Relaxed structures: Cmce KO(110) on P213 RuSi(110)

1 cell of KO(110) on 1 of RuSi(110), with [1-10] along [001]; the film is strained by +3.5% and −2.1% in the plane and −0.8% along its normal. The learned potential PET-MAD placed the film on the substrate, for up to three pairs of terminations. DFT then relaxed up to 6 Å on each side of the interface, with the rest of the substrate held and the rest of the film rigid, and the same atoms of each slab alone.

The interface (16 K, 16 O, 28 Ru and 28 Si atoms), relaxed in r2SCAN+rVV10:
88
Lattice="4.7012 0 0 0 6.6485 0 0 0 56" pbc="T T F"
Si 2.843 3.233 7.186
Ru 0.525 2.634 7.709
Si 1.895 0.644 7.858
Ru 4.219 0.105 8.456
Ru 1.905 4.997 8.581
Si 4.315 4.452 9.122
Ru 2.921 2.418 9.396
Si 0.439 1.733 9.923
Si 2.789 6.608 10.372
Si 1.956 3.952 10.964
Ru 0.545 5.855 10.967
Ru 4.146 3.335 11.78
Ru 1.799 1.663 11.854
Si 4.288 1.078 12.627
Ru 2.915 5.785 12.627
Si 0.413 4.986 13.21
Si 2.763 3.324 13.705
Si 1.938 0.584 14.289
Ru 0.565 2.525 14.289
Ru 4.136 0 15.087
Ru 1.786 4.986 15.152
Ru 2.915 2.461 15.951
Si 4.288 4.403 15.951
Si 0.413 1.662 16.535
Si 2.763 0 17.029
Si 1.938 3.908 17.613
Ru 0.565 5.85 17.613
Ru 4.136 3.324 18.412
Ru 1.786 1.662 18.476
Si 4.288 1.078 19.275
Ru 2.915 5.785 19.275
Si 0.413 4.986 19.859
Si 2.763 3.324 20.353
Si 1.938 0.584 20.937
Ru 0.565 2.525 20.937
Ru 4.136 0 21.736
Ru 1.786 4.986 21.801
Ru 2.915 2.461 22.599
Si 4.288 4.403 22.599
Si 0.413 1.662 23.183
Si 2.763 0 23.678
Si 1.938 3.908 24.261
Ru 0.565 5.85 24.261
Ru 4.151 3.319 25.014
Ru 1.806 1.651 25.092
Si 4.311 1.02 25.921
Ru 2.892 5.77 25.922
Si 0.422 4.983 26.551
Si 2.811 3.285 26.95
Ru 0.604 2.527 27.467
Si 1.966 0.542 27.796
Ru 4.261 6.596 28.293
Ru 1.859 4.886 28.44
Ru 2.929 2.477 29.131
Si 4.269 4.452 29.515
Si 0.465 1.737 29.673
O 4.7 4.984 31.152
K 2.47 6.402 31.368
K 1.71 3.161 32.276
O 4.046 4.38 32.359
K 0.083 6.554 33.711
O 2.434 1.034 33.761
O 1.575 1.895 34.638
K 3.93 3.143 34.625
O 0.042 5.239 36.099
K 2.393 6.459 36.113
K 1.513 3.122 36.979
O 3.862 4.397 36.979
O 2.348 1.074 38.475
K 4.694 6.455 38.477
O 1.425 1.877 39.359
K 3.776 3.155 39.357
O 4.612 5.204 40.86
K 2.256 6.469 40.854
K 1.342 3.122 41.739
O 3.69 4.397 41.739
O 2.177 1.074 43.235
K 4.523 6.455 43.237
O 1.254 1.877 44.12
K 3.605 3.155 44.117
K 2.114 6.456 45.607
O 4.446 5.225 45.675
K 1.207 3.12 46.429
O 3.572 4.371 46.564
O 2.025 1.04 47.909
K 4.447 6.46 48.044
O 1.105 1.926 48.707
K 3.462 2.916 48.873

The strained slab of Cmce KO(110) alone (16 K and 16 O atoms), relaxed in r2SCAN+rVV10:
32
Lattice="4.7012 0 0 0 6.6485 0 0 0 30.72" pbc="T T F"
K 2.581 6.25 6.578
O 0.243 5.274 6.778
K 1.598 3.159 7.448
O 4.003 4.393 7.555
O 2.449 1.063 8.907
K 0.113 6.476 9.042
O 1.592 1.919 9.803
K 3.929 3.15 9.86
K 2.417 6.471 11.328
O 0.069 5.232 11.386
K 1.518 3.111 12.234
O 3.867 4.386 12.234
O 2.353 1.063 13.729
K 4.699 6.444 13.732
O 1.43 1.865 14.614
K 3.781 3.144 14.612
O 4.617 5.193 16.114
K 2.261 6.457 16.109
K 1.347 3.111 16.994
O 3.695 4.386 16.994
O 2.182 1.063 18.489
K 4.528 6.444 18.491
O 1.259 1.865 19.374
K 3.61 3.144 19.372
O 4.451 5.214 20.93
K 2.119 6.445 20.862
K 1.212 3.109 21.683
O 3.577 4.36 21.819
O 2.03 1.029 23.163
K 4.452 6.449 23.299
O 1.11 1.915 23.962
K 3.467 2.904 24.128
